Relaxed structures from a DFT study of Sn on Sb's site at the intrinsic stacking fault on (111) in InSb (F-43m)

They can include metastable forms, forms that only their symmetry keeps from distorting, and reference structures, such as a clean host or a free molecule. Many lattices were held, and may come from another functional. Learned potentials proposed many of the starting structures, and made any amorphous part.

A periodic cell with the fault and a point defect at one site (60 In, 59 Sb and 1 Sn atoms, charge -1), relaxed in r2SCAN:
120
Lattice="13.928 -8.0413 0 0 16.0826 0 0 0 18.9736" pbc="T T T"
In 6.964 -4.02 -0.002
In 9.285 -0.001 -0.002
In 11.606 4.021 -0.002
In 0 8.042 -0.002
In 4.641 8.042 -0.002
In 9.285 8.041 -0.002
Sb 6.962 -4.019 2.839
Sb 11.599 -4.017 2.821
Sb 0.002 0.002 2.832
Sb 4.639 0.002 2.831
Sb 9.282 0 2.839
Sb 2.32 4.018 2.831
Sb 6.969 4.025 2.822
Sb 11.607 4.022 2.839
Sb 0 8.039 2.839
Sb 4.641 8.039 2.839
Sb 9.287 8.042 2.839
Sb 2.32 12.055 2.821
In 9.285 -5.358 3.784
In 13.918 -5.355 3.777
In 6.958 -1.336 3.79
In 11.604 -1.342 3.784
In 4.651 2.686 3.777
In 9.285 2.683 3.784
In 2.321 6.695 3.789
In 6.966 6.7 3.784
In 11.612 6.705 3.789
In 0.002 10.721 3.784
In 4.639 10.721 3.784
In 2.321 14.732 3.777
Sb 9.288 -5.36 6.625
Sb 2.32 -1.325 6.607
Sb 6.955 -1.335 6.632
Sb 11.608 -1.344 6.625
Sb 0.013 2.673 6.607
Sb 4.63 2.673 6.607
Sb 9.281 2.682 6.625
Sb 2.321 6.691 6.632
Sb 6.963 6.697 6.625
Sb 11.616 6.707 6.632
Sb 0.002 10.724 6.625
Sb 4.64 10.725 6.625
In 11.618 -6.688 7.583
In 9.279 -2.676 7.575
In 13.924 -2.697 7.584
In 2.321 1.34 7.636
In 11.606 1.341 7.568
In 6.952 1.352 7.583
In 4.646 5.345 7.583
In 9.292 5.365 7.575
In 2.322 9.375 7.575
In 6.963 9.381 7.568
In 0.016 13.407 7.583
In 4.626 13.408 7.584
Sb 11.603 -6.682 10.436
Sb 9.278 -2.677 10.43
Sb 13.909 -2.689 10.437
Sn 2.324 1.344 10.425
Sb 11.607 1.34 10.421
Sb 6.967 1.359 10.437
Sb 4.661 5.355 10.437
Sb 9.289 5.363 10.43
Sb 2.32 9.374 10.43
Sb 6.963 9.383 10.422
Sb 0.015 13.391 10.437
Sb 4.626 13.39 10.437
In 2.32 -1.276 11.355
In 6.947 -1.332 11.355
In 11.603 -1.335 11.37
In 0.053 2.647 11.355
In 4.59 2.651 11.356
In 9.291 2.678 11.37
In 13.923 2.676 11.37
In 2.32 6.683 11.355
In 6.966 6.709 11.371
In 11.619 6.709 11.355
In 4.644 10.716 11.37
In 9.278 10.721 11.37
Sb 9.283 -5.36 14.23
Sb 13.919 -5.356 14.224
Sb 6.956 -1.336 14.219
Sb 11.605 -1.339 14.23
Sb 4.651 2.686 14.225
Sb 9.285 2.682 14.23
Sb 2.32 6.693 14.219
Sb 6.964 6.701 14.23
Sb 11.614 6.706 14.219
Sb 0 10.721 14.23
Sb 4.642 10.722 14.23
Sb 2.32 14.733 14.224
In 11.611 -6.696 15.177
In 4.636 -2.676 15.177
In 9.277 -2.674 15.166
In 2.321 1.341 15.157
In 6.959 1.344 15.177
In 11.606 1.341 15.177
In -0.001 5.355 15.176
In 4.642 5.356 15.177
In 9.295 5.367 15.167
In 2.322 9.372 15.166
In 6.964 9.381 15.177
In 0.005 13.405 15.177
Sb 4.645 -2.681 18.021
Sb 9.28 -2.678 18.013
Sb 2.321 1.34 18.009
Sb 6.965 1.338 18.022
Sb 11.606 1.34 18.024
Sb 0 5.364 18.021
Sb 4.641 5.364 18.022
Sb 9.289 5.364 18.013
Sb 13.924 5.361 18.021
Sb 2.32 9.377 18.013
Sb 6.963 9.382 18.024
Sb 11.604 9.379 18.021
In 11.602 -4.018 18.956
In 0.003 0.002 18.967
In 4.639 0.002 18.966
In 2.321 4.017 18.966
In 6.967 4.023 18.956
In 2.321 12.058 18.956

A periodic cell with the fault and a point defect at one site (60 In, 59 Sb and 1 Sn atoms, charge -1), relaxed in r2SCAN:
120
Lattice="13.928 -8.0413 0 0 16.0826 0 0 0 18.9736" pbc="T T T"
In 0 0 0.002
In 9.284 0.001 0.003
In 4.642 8.041 0.002
Sb 6.963 -4.02 2.826
Sb 11.606 -4.02 2.826
Sb 4.642 0.002 2.826
Sb 9.291 -0.003 2.843
Sb 2.322 4.02 2.826
Sb 6.962 4.02 2.826
Sb 11.605 4.021 2.826
Sb 0 8.041 2.826
Sb 4.642 8.049 2.843
Sb 9.284 8.041 2.826
Sb 13.921 8.038 2.843
Sb 2.321 12.062 2.826
In 9.285 -5.36 3.774
In 2.323 -1.341 3.774
In 6.961 -1.34 3.775
In 11.612 -1.343 3.785
In 0 2.684 3.775
In 4.642 2.681 3.783
In 9.284 2.684 3.775
In 2.319 6.7 3.775
In 6.965 6.7 3.775
In 11.6 6.698 3.785
In -0.001 10.722 3.774
In 4.642 10.729 3.784
Sb 9.284 -5.36 6.62
Sb 13.924 -5.359 6.617
Sb 6.962 -1.344 6.617
Sb 11.611 -1.342 6.628
Sb 4.642 2.681 6.623
Sb 9.287 2.683 6.617
Sb 2.316 6.703 6.617
Sb 6.967 6.702 6.617
Sb 11.601 6.699 6.628
Sb -0.001 10.721 6.62
Sb 4.642 10.727 6.628
Sb 2.321 14.739 6.616
In 11.606 -6.7 7.576
In 4.641 -2.675 7.586
In 9.285 -2.679 7.576
In 2.315 1.337 7.568
In 6.97 1.336 7.57
In 11.605 1.341 7.576
In 0.003 5.358 7.587
In 4.641 5.37 7.57
In 9.281 5.359 7.586
In 2.322 9.382 7.576
In 6.963 9.381 7.576
In 0 13.402 7.576
Sb 11.607 -6.701 10.429
Sb 4.641 -2.669 10.438
Sb 9.282 -2.679 10.429
Sb 2.331 1.347 10.41
Sb 6.949 1.348 10.411
Sb 11.603 1.339 10.429
Sb 4.641 5.346 10.411
Sb 0.009 5.355 10.439
Sb 9.273 5.355 10.439
Sb 2.32 9.38 10.429
Sb 6.961 9.38 10.429
Sb -0.001 13.404 10.429
In 2.315 -1.324 11.39
In 6.967 -1.324 11.39
In 11.61 -1.345 11.379
In 0.01 2.668 11.39
In 4.638 2.679 11.443
In 9.271 2.667 11.39
In 13.925 2.681 11.378
In 2.337 6.697 11.39
In 6.945 6.697 11.39
In 11.598 6.697 11.38
In 4.64 10.728 11.379
In 9.284 10.721 11.378
Sb 9.284 -5.36 14.232
Sb 13.925 -5.379 14.244
Sb 6.98 -1.332 14.244
Sb 11.612 -1.342 14.235
Sn 4.642 2.679 14.233
Sb 9.286 2.662 14.244
Sb 2.337 6.712 14.244
Sb 6.949 6.713 14.244
Sb 11.601 6.698 14.235
Sb 0 10.721 14.232
Sb 4.642 10.729 14.234
Sb 2.304 14.751 14.243
In 4.642 -2.664 15.157
In 9.288 -2.682 15.171
In 11.61 1.341 15.172
In 2.374 1.373 15.158
In 6.91 1.371 15.156
In 4.643 5.299 15.156
In 0.014 5.353 15.157
In 9.272 5.354 15.158
In 13.926 5.357 15.17
In 2.321 9.385 15.17
In 6.966 9.386 15.171
In 11.601 9.382 15.17
Sb 4.642 -2.67 18.01
Sb 9.289 -2.678 18.018
Sb 2.305 1.331 18.013
Sb 6.978 1.332 18.013
Sb 11.607 1.336 18.019
Sb 0.008 5.356 18.01
Sb 4.642 5.378 18.013
Sb 9.276 5.356 18.01
Sb 13.923 5.363 18.018
Sb 2.324 9.385 18.018
Sb 6.96 9.385 18.019
Sb 11.605 9.378 18.018
In 6.961 -4.015 18.955
In 11.611 -4.02 18.955
In 4.642 0.017 18.955
In 2.335 4.013 18.955
In 6.949 4.013 18.955
In 11.601 4.021 18.955
In 0.003 8.037 18.955
In 9.282 8.037 18.955
In 2.323 12.067 18.955

A periodic cell with the fault and a point defect at one site (60 In, 59 Sb and 1 Sn atoms, charge -1), relaxed in r2SCAN:
120
Lattice="13.928 -8.0413 0 0 16.0826 0 0 0 18.9736" pbc="T T T"
In 6.963 -4.021 -0.001
In 11.606 -4.018 -0.001
In 0.006 0.004 0.003
In 9.28 0.004 0.003
In 13.926 0 -0.001
In 11.608 4.024 -0.001
In 4.643 8.036 0.003
In 9.287 8.042 -0.001
In 2.323 12.061 -0.001
Sb 6.961 -4.018 2.837
Sb 11.609 -4.02 2.837
Sb 0.008 0.005 2.842
Sb 4.643 0.014 2.821
Sb 9.277 0.005 2.842
Sb 2.334 4.013 2.821
Sb 6.952 4.014 2.822
Sb 11.603 4.022 2.837
Sb 0.001 8.038 2.837
Sb 4.643 8.031 2.842
Sb 9.284 8.039 2.837
Sb 2.323 12.064 2.837
In 9.285 -5.36 3.775
In 2.337 -1.336 3.789
In 6.948 -1.335 3.79
In 11.6 -1.336 3.781
In 0.012 2.693 3.789
In 4.642 2.681 3.844
In 9.274 2.692 3.79
In 2.318 6.685 3.789
In 6.969 6.686 3.79
In 11.613 6.705 3.781
In 0 10.722 3.775
In 4.642 10.714 3.781
Sb 9.283 -5.361 6.617
Sb 13.925 -5.377 6.632
Sb 6.978 -1.333 6.632
Sb 11.611 -1.343 6.625
Sn 4.641 2.678 6.623
Sb 9.287 2.665 6.632
Sb 2.334 6.711 6.631
Sb 6.95 6.71 6.632
Sb 11.602 6.699 6.625
Sb -0.001 10.721 6.617
Sb 4.642 10.728 6.625
Sb 2.305 14.748 6.631
In 2.372 1.37 7.546
In 6.911 1.372 7.546
In 4.642 5.298 7.545
In 11.601 -6.698 7.561
In 4.642 -2.665 7.555
In 9.286 -2.685 7.561
In 11.611 1.342 7.562
In 0.013 5.354 7.554
In 9.273 5.354 7.554
In 2.318 9.385 7.561
In 6.967 9.384 7.562
In -0.001 13.396 7.561
Sb 11.606 -6.7 10.421
Sb 4.642 -2.675 10.418
Sb 9.283 -2.681 10.421
Sb 2.311 1.335 10.416
Sb 6.972 1.336 10.416
Sb 11.607 1.341 10.422
Sb 0.004 5.359 10.418
Sb 4.642 5.371 10.415
Sb 9.279 5.358 10.418
Sb 2.319 9.381 10.421
Sb 6.964 9.382 10.421
Sb 0 13.402 10.421
In 9.285 -5.361 11.374
In 2.319 -1.334 11.376
In 6.963 -1.333 11.377
In 11.608 -1.343 11.365
In 0.004 2.677 11.376
In 4.641 2.68 11.354
In 9.279 2.676 11.377
In 2.327 6.698 11.376
In 6.956 6.699 11.376
In 11.601 6.698 11.366
In -0.001 10.722 11.374
In 4.64 10.726 11.365
Sb 9.285 -5.36 14.233
Sb 13.926 -5.358 14.233
Sb 2.322 -1.341 14.233
Sb 6.962 -1.342 14.233
Sb 11.602 -1.336 14.224
Sb 4.643 2.682 14.218
Sb 9.286 2.684 14.233
Sb 2.318 6.702 14.233
Sb 6.966 6.701 14.233
Sb 11.612 6.705 14.224
Sb 0 10.722 14.233
Sb 4.643 10.717 14.224
In 11.607 -6.699 15.181
In 9.285 -2.678 15.182
In 13.921 -2.677 15.175
In 2.325 1.343 15.176
In 6.961 1.342 15.177
In 11.605 1.342 15.182
In 4.642 5.359 15.177
In 9.293 5.366 15.175
In 2.323 9.381 15.181
In 6.964 9.38 15.181
In 0.001 13.403 15.181
In 4.642 13.396 15.175
Sb 11.609 -6.7 18.025
Sb 9.284 -2.678 18.025
Sb 13.922 -2.677 18.015
Sb 2.324 1.342 18.019
Sb 6.962 1.342 18.019
Sb 11.604 1.341 18.025
Sb 4.643 5.359 18.019
Sb 9.291 5.365 18.015
Sb 2.322 9.38 18.025
Sb 6.963 9.38 18.025
Sb 0.001 13.405 18.025
Sb 4.642 13.396 18.015
In 4.643 -0.009 18.966
In 2.314 4.026 18.966
In 6.972 4.026 18.967

A periodic cell with the fault and a point defect at one site (60 In, 59 Sb and 1 Sn atoms, charge -1), relaxed in r2SCAN:
120
Lattice="13.928 -8.0413 0 0 16.0826 0 0 0 18.9736" pbc="T T T"
Sb 6.967 -4.02 2.829
Sb 11.614 -4.026 2.824
Sb 4.657 -0.009 2.823
Sb 9.285 -0.004 2.829
Sb 2.32 4.039 2.823
Sb 6.954 4.016 2.825
Sb 11.602 4.021 2.829
Sb 0.002 8.044 2.829
Sb 4.639 8.044 2.829
Sb 9.283 8.037 2.829
Sb 13.911 8.032 2.823
Sb 2.32 12.072 2.824
In 9.289 -5.361 3.768
In 2.321 -1.323 3.766
In 6.963 -1.34 3.783
In 11.608 -1.344 3.767
In 0.014 2.672 3.767
In 4.627 2.672 3.767
In 9.28 2.68 3.768
In 2.321 6.701 3.784
In 6.961 6.697 3.768
In 11.606 6.701 3.783
In 0.001 10.726 3.768
In 4.64 10.726 3.767
Sb 9.285 -5.361 6.615
Sb 2.32 -1.339 6.615
Sb 6.969 -1.345 6.626
Sb 11.606 -1.341 6.615
Sb 0 2.679 6.616
Sb 4.641 2.679 6.616
Sb 9.283 2.68 6.615
Sb 2.32 6.709 6.626
Sb 6.962 6.699 6.615
Sb 11.599 6.697 6.626
Sb -0.001 10.722 6.615
Sb 4.642 10.722 6.615
In 11.606 -6.702 7.568
In 4.641 -2.679 7.568
In 9.29 -2.683 7.577
In 2.321 1.34 7.578
In 6.962 1.339 7.568
In 11.605 1.34 7.569
In 0 5.36 7.568
In 4.64 5.361 7.568
In 9.281 5.358 7.577
In 2.321 9.387 7.577
In 6.963 9.381 7.569
In -0.001 13.402 7.568
Sb 4.645 -2.682 10.421
Sb 9.285 -2.682 10.432
Sb 2.32 1.339 10.43
Sb 6.965 1.338 10.421
Sb 11.606 1.34 10.425
Sb -0.001 5.364 10.421
Sb 4.641 5.364 10.421
Sb 9.282 5.359 10.432
Sb 13.923 5.36 10.421
Sb 2.319 9.382 10.432
Sb 6.963 9.382 10.425
Sb 11.603 9.378 10.422
In 13.919 -5.357 11.378
In 6.961 -1.34 11.387
In 11.606 -1.341 11.384
In 4.647 2.683 11.378
In 9.283 2.677 11.384
In 13.925 2.682 11.385
In 2.32 6.699 11.387
In 6.96 6.702 11.384
In 11.604 6.7 11.388
In 4.641 10.722 11.384
In 9.285 10.719 11.385
In 2.32 14.733 11.378
Sb 9.286 -5.361 14.237
Sb 2.32 -1.326 14.221
Sb 6.955 -1.335 14.24
Sb 11.608 -1.342 14.237
Sb 0.011 2.673 14.22
Sb 4.629 2.673 14.22
Sb 9.282 2.681 14.237
Sb 2.321 6.691 14.24
Sb 6.962 6.699 14.237
Sb 11.616 6.707 14.241
Sb 0 10.724 14.237
Sb 4.642 10.725 14.237
In 11.618 -6.689 15.191
In 9.279 -2.676 15.179
In 13.924 -2.696 15.191
In 2.32 1.34 15.247
In 11.605 1.341 15.18
In 6.951 1.352 15.19
In 4.646 5.345 15.19
In 9.293 5.366 15.18
In 2.322 9.375 15.179
In 6.963 9.381 15.18
In 0.016 13.406 15.191
In 4.627 13.408 15.191
Sb 4.656 -2.672 18.033
Sb 9.289 -2.683 18.023
Sn 2.321 1.342 18.025
Sb 6.963 1.324 18.033
Sb 11.605 1.34 18.021
Sb 0.012 5.369 18.033
Sb 4.628 5.37 18.033
Sb 9.279 5.358 18.024
Sb 13.913 5.369 18.034
Sb 2.32 9.387 18.023
Sb 6.963 9.382 18.021
Sb 11.605 9.366 18.034
In 11.617 -4.027 18.949
In 0.054 0.032 18.943
In 4.587 0.032 18.942
In 2.321 3.96 18.943
In 6.951 4.014 18.95
In 2.321 12.075 18.949
In 9.288 0.001 18.957
In 13.925 0.003 18.957
In 11.605 4.018 18.957
In 4.645 8.045 18.957
In 9.281 8.042 18.957
In 6.964 12.059 18.957

A periodic cell with the fault and a point defect at one site (60 In, 59 Sb and 1 Sn atoms, charge -1), relaxed in r2SCAN:
120
Lattice="13.928 -8.0413 0 0 16.0826 0 0 0 18.9736" pbc="T T T"
In 11.602 -4.036 0.005
In 4.63 0.011 0.005
In 2.324 4.005 0.005
In 11.621 4.026 0.005
In 9.296 8.053 0.005
In 2.305 12.068 0.005
In 0 0.001 0.057
Sb 6.969 -4.023 2.836
Sb 11.62 -4.012 2.845
Sn 0.001 0 2.832
Sb 4.643 -0.016 2.844
Sb 9.285 0 2.831
Sb 2.308 4.03 2.845
Sb 6.958 4.017 2.836
Sb 11.592 4.028 2.845
Sb -0.001 8.048 2.836
Sb 4.642 8.042 2.831
Sb 9.283 8.025 2.844
Sb 2.335 12.069 2.845
In 9.298 -5.368 3.762
In 2.267 -1.309 3.754
In 6.967 -1.339 3.768
In 11.604 -1.337 3.768
In 0 2.619 3.753
In 4.63 2.674 3.762
In 9.283 2.677 3.768
In 2.323 6.705 3.768
In 6.959 6.702 3.768
In 11.66 6.733 3.75
In 0 10.737 3.762
In 4.644 10.719 3.768
Sb 9.292 -5.365 6.613
Sb 2.336 -1.349 6.61
Sb 6.964 -1.345 6.617
Sb 11.61 -1.336 6.617
Sb -0.001 2.698 6.61
Sb 4.635 2.676 6.614
Sb 9.279 2.682 6.616
Sb 2.317 6.705 6.616
Sb 6.962 6.696 6.616
Sb 11.591 6.693 6.608
Sb -0.001 10.73 6.614
Sb 4.647 10.724 6.617
In 11.621 -6.709 7.559
In 4.641 -2.68 7.578
In 9.289 -2.682 7.56
In 2.307 1.332 7.559
In 6.96 1.338 7.561
In 11.606 1.345 7.56
In 0 5.36 7.578
In 4.638 5.359 7.561
In 9.287 5.362 7.577
In 2.321 9.387 7.561
In 6.967 9.379 7.56
In -0.001 13.419 7.558
Sb 11.607 -6.702 10.418
Sb 4.648 -2.684 10.433
Sb 9.286 -2.678 10.419
Sb 2.319 1.34 10.418
Sb 6.964 1.338 10.42
Sb 11.604 1.341 10.419
Sb -0.001 5.368 10.432
Sb 4.64 5.362 10.42
Sb 9.279 5.358 10.432
Sb 2.323 9.382 10.42
Sb 6.962 9.38 10.419
Sb -0.001 13.404 10.418
In 9.284 -5.361 11.368
In 13.927 -5.359 11.377
In 2.321 -1.341 11.376
In 6.966 -1.339 11.383
In 11.603 -1.337 11.382
In 4.641 2.68 11.369
In 9.283 2.678 11.382
In 2.322 6.704 11.382
In 6.959 6.702 11.382
In 11.604 6.7 11.377
In -0.001 10.722 11.369
In 4.642 10.718 11.383
Sb 9.278 -5.356 14.221
Sb 2.318 -1.338 14.23
Sb 6.962 -1.338 14.238
Sb 11.606 -1.342 14.237
Sb 0 2.678 14.23
Sb 4.649 2.685 14.222
Sb 9.287 2.682 14.237
Sb 2.321 6.7 14.237
Sb 6.965 6.703 14.237
Sb 11.609 6.704 14.23
Sb -0.001 10.715 14.222
Sb 4.64 10.723 14.238
In 11.596 -6.694 15.178
In 4.637 -2.676 15.187
In 9.283 -2.681 15.185
In 2.331 1.347 15.178
In 6.964 1.344 15.186
In 11.608 1.34 15.185
In 0 5.355 15.187
In 4.645 5.361 15.185
In 9.291 5.365 15.187
In 2.319 9.381 15.186
In 6.963 9.385 15.185
In 0 13.392 15.178
Sb 11.617 -6.708 18.009
Sb 4.634 -2.675 18.03
Sb 9.286 -2.683 18.026
Sb 2.308 1.333 18.01
Sb 6.96 1.341 18.027
Sb 11.608 1.343 18.026
Sb -0.001 5.351 18.03
Sb 4.641 5.358 18.026
Sb 9.293 5.366 18.029
Sb 13.927 5.375 18.009
Sb 2.318 9.385 18.027
Sb 6.966 9.383 18.026
In 6.957 -4.016 18.969
In 9.285 0.001 18.965
In 6.97 4.026 18.969
In -0.001 8.034 18.969
In 4.642 8.042 18.965
